Relaxed structures: amorphous Ge11Sb11Se39Te39

A learned potential made each cell by melting and quenching, and DFT then relaxed it at 0 K.

A cell of the glass, with its volume free (Ge11Sb10Se38Te38), relaxed in r2SCAN+rVV10:
97
Lattice="14.6823 0 0 0 14.6823 0 0 0 14.6823" pbc="T T T"
Te 9.43 3.501 0.217
Te 2.998 8.645 0.157
Te 5.375 12.114 0.242
Se 0.22 5.16 0.622
Se 5.364 1.481 0.791
Se 7.804 7.001 0.75
Te 11.27 13.689 0.878
Sb 3.977 3.663 1.302
Ge 13.24 6.751 1.311
Se 3.28 12.743 1.527
Te 11.412 11.099 1.624
Se 12.719 2.255 1.851
Te 8.589 10.373 1.993
Te 1.871 10.612 2.014
Se 1.959 2.105 2.077
Ge 0.048 3.463 2.297
Te 7.255 12.881 2.32
Te 8.787 1.907 2.375
Se 11.317 5.856 2.371
Ge 12.73 0.012 2.839
Te 4.535 8.529 2.821
Se 5.349 0.357 2.865
Se 14.15 8.323 2.852
Te 6.7 6.705 3.012
Te 0.355 13.778 3.364
Te 2.517 6.647 3.46
Sb 11.976 8.938 4.26
Te 8.856 3.819 4.385
Se 0.016 4.618 4.39
Ge 12.367 5.243 4.437
Se 8.259 9.34 4.371
Se 11.539 14.364 4.89
Sb 5.896 2.264 5.002
Se 4.736 11.759 4.979
Se 3.865 5.36 5.201
Se 11.227 3.355 5.304
Te 3.231 0.91 5.371
Se 13.655 10.495 5.546
Te 9.43 11.377 5.568
Te 7.268 14.531 5.688
Sb 2.649 10.429 5.862
Se 12.068 6.983 6
Sb 13.732 13.643 6.113
Ge 4.175 13.379 6.612
Se 0.736 6.999 6.74
Te 6.973 7.339 6.731
Te 13.885 1.729 6.782
Se 8.913 5.676 6.955
Ge 3.088 6.639 7.076
Se 4.143 8.772 7.279
Se 5.527 3.372 7.496
Te 1.81 1.956 7.582
Se 2.38 12.289 7.713
Ge 12.837 10.608 7.816
Se 6.121 13.99 7.875
Ge 7.697 4.008 8.235
Te 9.327 2.016 8.32
Se 11.971 12.728 8.271
Se 11.127 9.071 8.398
Sb 9.31 10.956 8.409
Te 12.949 4.574 8.766
Ge 0.485 7.903 8.923
Te 7.521 8.765 9.021
Se 0.151 10.243 9.103
Te 3.582 5.209 9.182
Se 3.841 0.676 9.899
Te 12.932 6.936 10.138
Se 7.24 5.062 10.325
Se 0.531 13.573 10.377
Te 8.678 14.318 10.361
Sb 11.049 3.25 10.616
Te 2.447 7.337 10.627
Te 5.015 10.513 10.747
Se 0.569 2.711 10.836
Te 9.606 5.68 10.982
Ge 1.833 0.735 11.141
Te 9.075 10.147 12.129
Sb 5.046 0.068 12.178
Se 6.294 2.399 12.213
Se 12.644 11.298 12.151
Ge 13.751 13.372 12.234
Se 12.234 0.522 12.273
Te 8.694 1.492 12.481
Te 14.652 7.07 12.488
Te 3.329 11.844 12.472
Te 6.54 9.135 12.614
Se 1.555 9.768 12.719
Se 12.275 4.174 12.896
Te 8.641 12.748 12.871
Sb 13.972 2.303 13.135
Te 4.406 6.44 13.152
Te 3.147 3.957 13.304
Se 2.781 0.684 13.355
Se 12.515 7.81 14.006
Te 7.052 4.844 14.239
Se 0.354 13.18 14.222
Sb 14.134 10.736 14.287

A cell of the glass, with its volume free (Ge11Sb12Se40Te40), relaxed in r2SCAN+rVV10:
103
Lattice="15.0087 0 0 0 15.0087 0 0 0 15.0087" pbc="T T T"
Se 4.104 0.46 0.011
Se 1.19 10.425 0.114
Te 3.002 6.298 0.191
Ge 12.522 11.131 0.217
Sb 2.637 12.705 0.233
Se 0.585 14.376 0.379
Sb 12.066 0.284 0.518
Se 10.191 11.325 0.528
Te 14.576 5.859 0.929
Se 1.657 2.753 1.239
Ge 11.311 7.907 1.17
Ge 6.547 11.171 1.341
Te 5.301 3.618 1.5
Te 11.892 5.416 1.643
Se 4.416 10.037 1.642
Se 6.577 13.503 1.61
Se 12.963 2.331 1.771
Se 9.828 14.953 1.793
Ge 1.041 0.702 2.27
Sb 9.281 2.427 2.346
Ge 0.355 10.556 2.308
Se 13.373 11.945 2.282
Te 6.354 7.571 2.905
Te 6.627 1.805 3.078
Te 0.923 4.289 3.107
Se 0.061 8.35 3.136
Sb 10.326 11.179 3.148
Se 7.783 10.305 3.164
Te 4.471 5.496 3.347
Se 11.144 8.717 3.39
Se 2.984 0.303 3.655
Te 13.891 0.825 3.708
Te 8.513 6.14 3.95
Te 2.024 11.527 4.026
Te 10.458 1.824 4.897
Te 2.755 2.504 5.009
Te 5.598 13.654 5.097
Te 0.595 13.723 5.44
Se 7.938 12.684 5.534
Se 3.282 7.856 5.619
Sb 0.753 8.772 5.604
Te 6.898 4.704 5.677
Se 14.485 6.381 5.699
Te 12.967 13.057 5.88
Te 10.97 4.34 6.029
Se 10.34 10.645 6.42
Se 7.806 1.371 6.639
Te 12.813 10.365 6.941
Te 6.845 9.55 7.128
Te 13.582 2.384 7.191
Sb 9.13 14.207 7.245
Te 1.135 1.098 7.374
Te 3.309 11.271 7.442
Se 2.364 4.47 7.512
Te 12.267 7.271 7.483
Te 4.582 14.061 7.606
Se 5.715 1.594 7.749
Te 8.798 4.849 7.712
Ge 3.059 6.726 7.703
Sb 14.923 5.535 8.16
Te 0.812 11.752 8.642
Se 1.247 7.703 8.912
Se 4.993 6.465 9.043
Sb 8.918 10.192 8.951
Se 10.254 7.706 9.211
Ge 5.692 8.747 9.278
Se 7.831 13.172 9.336
Te 0.913 14.286 9.649
Se 3.749 10.082 9.769
Te 13.068 2.276 9.925
Se 11.73 12.965 9.865
Sb 4.874 2.918 10.365
Se 9.454 1.277 10.523
Se 13.546 9.627 10.718
Ge 9.671 13.907 10.672
Te 0.568 2.749 10.9
Te 7.41 4.233 10.87
Se 7.33 8.995 10.92
Se 4.952 0.396 11.11
Ge 11.562 8.358 11.124
Ge 12.187 11.395 11.618
Se 11.953 6.302 12.167
Te 14.612 6.473 12.191
Se 10.322 10.076 12.286
Te 2.866 6.49 12.429
Te 2.413 12.896 12.42
Sb 2.972 0.921 12.698
Te 3.404 9.299 12.684
Se 3.913 3.456 12.768
Ge 9.465 1.041 12.923
Te 5.133 11.867 12.918
Se 9.412 13.621 13.014
Te 6.491 5.453 13.174
Se 13.291 12.493 13.405
Se 11.498 1.992 13.615
Te 14.844 4.122 13.571
Sb 6.31 14.446 14.122
Se 7.701 1.909 14.183
Se 7.15 10.448 14.164
Te 8.888 5.006 14.518
Te 9.09 7.805 14.807
Sb 5.127 8.318 14.805
Se 13.103 8.865 14.886

A cell of the glass, with its volume free (Ge11Sb10Se38Te38), relaxed in r2SCAN+rVV10:
97
Lattice="14.6993 0 0 0 14.6993 0 0 0 14.6993" pbc="T T T"
Te 12.726 12.407 0.137
Te 13.689 8.004 0.442
Se 5.336 11.572 0.607
Te 8.975 13.451 0.596
Te 0.692 1.582 1.05
Sb 10.953 2.234 0.983
Te 11.265 5.026 1.095
Te 8.431 7.771 1.075
Sb 2.853 11.663 1.588
Se 6.289 1.499 1.658
Te 3.447 4.639 1.917
Te 6.025 8.629 2.285
Te 0.086 4.072 2.439
Te 9.993 10.086 2.446
Se 14.555 11.286 2.374
Te 6.219 4.307 2.554
Te 3.053 1.367 2.749
Se 12.738 7.874 2.856
Te 7.307 13.633 2.886
Te 1.658 7.771 3.039
Sb 14.224 13.635 3.555
Te 7.917 11.064 3.835
Te 3.421 9.651 3.937
Se 11.512 13.39 3.918
Te 2.898 13.586 3.898
Te 9.443 3.352 4.214
Te 5.945 6.667 4.216
Sb 14.389 9.379 4.263
Te 10.338 5.923 4.407
Te 0.748 2.748 4.873
Se 11.647 2.05 5.034
Se 6.319 0.696 5.763
Se 11.552 10.077 5.819
Ge 12.154 12.408 5.934
Se 14.487 12.802 5.991
Te 3.316 4.27 6.07
Te 13.123 3.712 6.244
Se 5.078 11.542 6.302
Te 7.479 8.544 6.455
Te 9.576 6.746 6.952
Ge 5.115 13.813 7.038
Te 8.517 0.758 7.079
Se 13.933 7.511 7.136
Te 3.23 8.314 7.237
Sb 2.607 11.079 7.154
Se 2.873 14.545 7.431
Se 5.314 5.406 7.501
Te 8.569 3.495 7.639
Se 8.387 10.622 7.746
Ge 12.618 9.307 7.838
Se 11.094 13.269 7.867
Te 1.957 3.882 8.53
Te 13.703 1.445 8.668
Se 14.147 10.852 8.783
Se 11.3 1.746 9.34
Se 12.046 5.431 9.328
Se 5.896 13.672 9.307
Ge 4.372 4.399 9.393
Se 10.832 9 9.397
Sb 6.471 9.889 9.386
Ge 12.661 12.546 9.523
Se 5.43 2.287 9.617
Sb 0.397 6.516 9.57
Ge 3.489 13.674 9.575
Se 2.545 8.018 9.667
Se 2.839 11.422 9.799
Se 7.639 7.738 10.289
Te 8.416 3.685 10.413
Se 14.183 14.173 10.352
Ge 11.939 7.372 10.742
Sb 11.165 3.688 11.067
Se 11.154 11.704 11.21
Se 2.71 0.369 11.304
Se 4.779 5.673 11.328
Se 14.046 8.14 11.445
Se 1.122 4.296 11.637
Te 7.365 11.573 11.629
Ge 4.751 1.541 11.778
Se 4.655 8.885 12.375
Se 6.462 0.052 12.543
Ge 6.936 8.158 12.515
Se 10.537 6.883 12.597
Ge 3.153 4.658 12.736
Sb 4.58 11.431 12.811
Te 11.235 13.701 12.806
Sb 0.291 12.214 13.093
Se 8.193 9.946 13.507
Se 4.239 2.768 13.717
Te 13.092 2.085 13.754
Se 9.052 2.663 13.94
Se 7.084 6.305 13.939
Te 11.33 8.922 13.905
Te 1.807 10.009 13.915
Te 13.594 4.94 14.194
Ge 7.6 0.871 14.508
Te 2.109 13.853 14.503
Se 3.061 6.168 14.605

A cell of the glass, with its volume free (Ge11Sb12Se40Te40), relaxed in r2SCAN+rVV10:
103
Lattice="15.0026 0 0 0 15.0026 0 0 0 15.0026" pbc="T T T"
Te 4.644 5.972 0.165
Te 4.089 8.672 0.194
Sb 6.983 11.515 0.225
Se 3.312 0.051 0.599
Te 7.329 3.01 0.612
Ge 10.5 10.746 0.557
Se 11.564 1.983 0.86
Te 9.923 3.951 1.054
Se 10.079 8.46 1.192
Se 6.921 13.938 1.205
Ge 12.368 7.833 1.379
Te 0.843 10.999 1.541
Se 12.757 5.472 1.651
Te 10.444 14.724 1.653
Te 3.28 12.109 1.841
Se 9.613 11.964 2.376
Te 14.026 12.888 2.743
Se 6.522 8.139 2.871
Te 6.016 3.718 2.961
Se 1.127 0.428 3.091
Se 13.278 9.057 3.131
Se 2.914 5.981 3.228
Te 0.717 7.636 3.285
Sb 13.875 1.687 3.637
Ge 13.927 5.792 3.723
Te 4.89 0.321 3.879
Te 2.829 2.22 3.911
Ge 6.876 5.996 3.869
Se 9.218 6.037 4.144
Te 9.737 3.51 4.209
Te 10.111 0.091 4.397
Se 0.152 3.823 4.396
Se 6.522 11.618 4.435
Ge 5.984 9.325 4.868
Te 10.659 10.703 4.905
Te 0.206 11.472 5.087
Te 2.646 12.654 5.134
Ge 3.602 6.699 5.338
Se 12.271 6.232 5.385
Se 3.711 9.116 5.481
Te 12.199 13.636 5.539
Se 6.216 0.958 5.956
Se 5.753 5.848 5.996
Ge 8.299 11.164 6.001
Te 13.932 0.738 6.304
Sb 12.432 3.79 6.557
Se 7.519 8.975 6.671
Se 1.852 5.974 6.782
Te 13.84 8.426 6.802
Te 9.679 3.329 7.039
Te 2.368 14.782 6.963
Sb 5.52 13.791 7.341
Te 11.449 9.576 7.508
Te 8.392 13.075 7.789
Te 0.858 9.918 8.123
Se 4.401 3.43 8.412
Te 5.171 10.585 8.609
Ge 3.14 5.418 8.711
Se 13.304 4.563 8.859
Se 14 13.5 8.984
Se 11.347 0.822 9.125
Se 4.514 7.306 9.113
Sb 10.93 5.514 9.437
Sb 1.546 13.806 9.534
Se 1.06 1.353 9.612
Se 4.878 14.718 9.714
Se 7.672 1.904 9.853
Sb 13.388 11.13 9.979
Se 7.697 5.903 10.215
Te 0.578 8.109 10.235
Te 7.369 11.079 10.249
Se 3.398 10.817 10.4
Se 1.72 4.76 10.468
Sb 3.217 2.584 10.582
Ge 9.903 1.871 10.668
Se 9.895 9.02 10.744
Se 11.305 12.302 11.094
Te 11.9 7.471 11.225
Sb 3.266 8.255 11.184
Sb 7.104 14.716 11.193
Sb 12.303 14.676 11.282
Se 10.66 3.945 11.542
Ge 8.191 7.682 11.712
Te 0.399 11.115 12.141
Te 6.294 9.35 12.237
Te 14.365 2.854 12.445
Sb 7.558 4.527 12.459
Se 10.009 0.446 12.555
Se 4.959 5.293 12.733
Se 5.904 1.183 13.001
Te 13.84 5.515 13.148
Te 0.506 13.669 13.216
Se 5.365 12.416 13.314
Se 8.638 6.522 13.726
Se 9.15 11.62 13.787
Se 13.315 8.301 14.232
Te 1.393 8.422 14.38
Te 12.896 10.989 14.429
Te 2.884 2.416 14.453
Te 1.407 5.597 14.467
Ge 5.347 14.448 14.522
Te 0.167 1.96 14.908
Te 13.264 13.927 14.915

A cell of the glass, with its volume free (Ge11Sb10Se38Te38), relaxed in r2SCAN+rVV10:
97
Lattice="14.678 0 0 0 14.678 0 0 0 14.678" pbc="T T T"
Te 2.222 2.302 0.049
Ge 2.177 8.32 0.385
Se 4.495 8.992 0.376
Te 10.716 11.828 0.44
Se 13.98 14.517 0.518
Se 4.54 1.257 0.745
Se 3.097 12.409 0.821
Te 13.001 2.244 1.048
Se 1.898 6.094 1.184
Se 0.588 9.804 1.379
Ge 5.572 3.237 1.47
Sb 7.096 13.556 1.617
Se 7.917 2.9 1.716
Ge 4.34 10.746 2.05
Se 9.657 13.678 2.062
Te 10.262 5.989 2.236
Te 0.806 2.864 2.442
Te 12.992 5.381 2.419
Te 6.904 7.541 2.58
Se 6.217 11.66 3.206
Se 13.404 12.431 3.413
Sb 11.684 8.841 3.615
Se 9.568 10.391 3.639
Se 4.98 3.744 3.745
Te 4.528 7.339 3.882
Ge 7.223 2.894 3.99
Se 3.411 9.705 4.007
Se 14.027 14.616 4.037
Se 3.296 14.653 4.024
Ge 8.372 8.511 4.488
Te 7.168 0.382 4.631
Te 12.917 3.561 4.781
Se 10.322 7.218 5.187
Se 8.547 4.344 5.291
Ge 1.36 14.216 5.288
Ge 13.717 11.623 5.641
Sb 10.663 13.299 5.587
Se 0.675 6.829 5.676
Se 12.788 9.495 5.92
Se 10.261 1.154 6.059
Se 1.35 11.943 6.08
Sb 4.724 0.575 6.167
Se 6.942 9.2 6.22
Se 2.089 3.33 6.336
Ge 0.037 4.635 6.343
Te 4.78 12.51 6.681
Se 8.592 12.638 7.062
Sb 6.727 4.416 7.171
Te 12.406 1.8 7.288
Se 12.655 13.014 7.267
Te 1.413 1.117 7.407
Se 3.016 9.28 7.493
Sb 9.153 10.142 7.457
Ge 1.078 7.911 7.821
Te 4.451 7.242 8.144
Se 7.953 6.441 8.293
Se 7.933 2.456 8.398
Te 11.262 4.232 8.501
Te 13.991 4.559 8.859
Se 14.214 9.353 8.901
Te 5.238 11.672 9.344
Te 2.193 6.236 9.501
Se 4.845 0.672 9.649
Te 7.451 9.736 9.735
Se 2.03 12.903 9.694
Te 11.321 11.16 9.772
Te 10.706 6.962 9.907
Te 8.08 13.794 9.992
Ge 6.307 2.406 10.132
Se 5.361 4.584 10.275
Te 10.817 13.92 10.263
Sb 1.554 10.375 10.603
Sb 7.984 5.409 10.703
Te 2.795 1.989 10.906
Te 13.425 1.458 11.289
Te 12.886 7.156 11.515
Te 10.801 2.402 11.568
Te 9.551 10.166 11.617
Te 1.886 14.215 11.935
Te 4.453 7.468 11.956
Te 4.442 10.432 12.054
Te 0.455 3.477 12.209
Se 0.017 11.624 12.382
Se 7.572 14.346 12.449
Te 7.403 2.247 12.49
Te 7.163 7.408 12.554
Se 1.119 8.153 12.881
Sb 12.209 13.75 13.436
Te 12.687 5.179 13.493
Te 4.871 12.938 13.618
Sb 3.081 5.051 13.786
Se 11.972 9.419 13.946
Ge 14.28 9.79 13.862
Te 10.475 1.21 14.153
Te 10.02 5.188 14.206
Se 7.056 11.734 14.342
Se 5.522 5.005 14.6

A cell of the glass, with its volume free (Ge11Sb12Se40Te40), relaxed in r2SCAN+rVV10:
103
Lattice="15.0224 0 0 0 15.0224 0 0 0 15.0224" pbc="T T T"
Te 14.534 5.056 0.139
Se 3.148 11.229 0.222
Se 12.942 12.919 0.326
Te 2.062 6.181 0.381
Se 8.615 3.331 0.535
Te 4.951 7.917 0.549
Ge 0.15 2.605 0.673
Se 12.337 8.386 1.342
Te 6.657 1.938 1.456
Ge 10.441 6.925 1.566
Te 6.248 12.972 1.55
Se 13.27 1.672 1.803
Se 1.282 14.324 1.93
Se 2.102 2.439 2.024
Sb 6.133 4.684 2.016
Te 8.094 7.951 2.244
Ge 2.485 11.206 2.489
Ge 2.271 4.764 2.567
Ge 9.577 3.635 2.734
Se 11.448 5.088 2.724
Se 0.214 10.565 2.768
Sb 13.853 12.812 2.808
Te 7.845 11.47 3.212
Te 11.658 10.935 3.371
Se 2.864 13.384 3.391
Te 10.246 1.346 3.804
Se 4.246 5.069 3.845
Te 3.966 9.589 3.888
Se 7.85 4.694 4.032
Se 0.471 5.194 4.069
Se 5.722 0.651 4.78
Se 14.386 1.163 4.811
Se 8.642 13.342 4.797
Te 9.312 8.632 4.862
Te 11.083 12.704 5.422
Te 12.751 6.882 5.461
Se 2.279 1.867 5.625
Sb 12.217 2.766 5.559
Te 1.794 9.072 5.639
Sb 7.837 2.19 5.707
Sb 1.803 4.381 6.139
Ge 4.5 1.807 6.407
Te 6.916 8.589 6.37
Te 5.623 11.964 6.446
Te 14.364 12.765 6.386
Te 5.801 4.067 6.923
Ge 14.168 0.282 6.955
Te 9.836 4.014 7.141
Te 2.986 12.612 7.108
Sb 10.338 6.799 7.202
Te 3.221 7.415 7.286
Te 13.738 8.669 7.306
Se 14.549 4.151 7.438
Te 11.39 10.144 7.405
Se 12.018 1.121 7.567
Se 8.373 0.536 7.788
Se 8.706 11.33 8.157
Se 7.751 7.392 8.41
Se 4.532 0.739 8.55
Se 0.661 0.562 8.807
Se 4.475 8.924 8.94
Te 14.553 11.717 9.08
Te 6.394 12.144 9.085
Ge 6.732 1.39 9.213
Ge 0.514 2.897 9.222
Se 6.783 3.783 9.414
Sb 11.921 12.766 9.413
Se 2.741 3.697 9.643
Te 11.63 5.902 9.761
Te 0.635 7.284 9.831
Te 3.38 12.691 9.828
Sb 9.472 9.755 10.113
Te 2.436 10.045 10.358
Se 10.581 2.431 10.525
Se 9.492 6.107 11.076
Se 12.923 14.588 11.129
Se 14.474 3.625 11.199
Se 11.063 11.439 11.442
Se 9.057 13.973 11.378
Sb 1.604 5.127 11.536
Te 4.848 6.568 11.468
Se 7.235 10.088 11.473
Te 13.572 7.755 11.637
Te 7.053 0.522 11.684
Te 8.637 3.517 11.746
Te 3.382 0.977 11.79
Ge 10.885 0.46 11.855
Te 0.222 11.533 12.002
Te 3.863 8.689 13.103
Te 5.477 4.657 13.384
Se 3.828 14.077 13.462
Te 0.065 0.974 13.595
Te 3.228 3.052 13.615
Te 14.843 9.346 13.646
Sb 11.398 8.642 13.905
Se 10.919 1.082 14.146
Sb 7.416 10.507 14.059
Se 10.107 6.339 14.315
Sb 1.533 13.205 14.436
Se 7.653 13.17 14.469
Se 7.301 7.302 14.611
Se 9.919 10.632 14.666
Ge 12.983 0.232 14.939
